Relaxed surfaces of FeRhPt4 (P2/m)

Miller indices refer to the conventional cell with roughly a = 4.7 Å, b = 2.7 Å, c = 6.7 Å, beta = 90.3°. A slab's termination, or an adsorbate's site, needn't be the most stable one. Unless it was free, the lattice is the bulk crystal's, which may come from another functional.

A (001) slab (2 Fe, 8 Pt and 2 Rh atoms), relaxed in r2SCAN:
12
Lattice="2.7588 0 0 0 4.7503 0 0 0 25.4261" pbc="T T F"
Pt 1.379 0.795 7.188
Pt 0 3.195 7.159
Fe 0 0.043 9.338
Rh 1.379 2.411 9.343
Pt 0 1.622 11.518
Pt 1.379 4.009 11.508
Pt 1.379 0.824 13.918
Pt 0 3.211 13.908
Fe 0 0.04 16.088
Rh 1.379 2.422 16.083
Pt 1.379 4.038 18.238
Pt 0 1.639 18.267
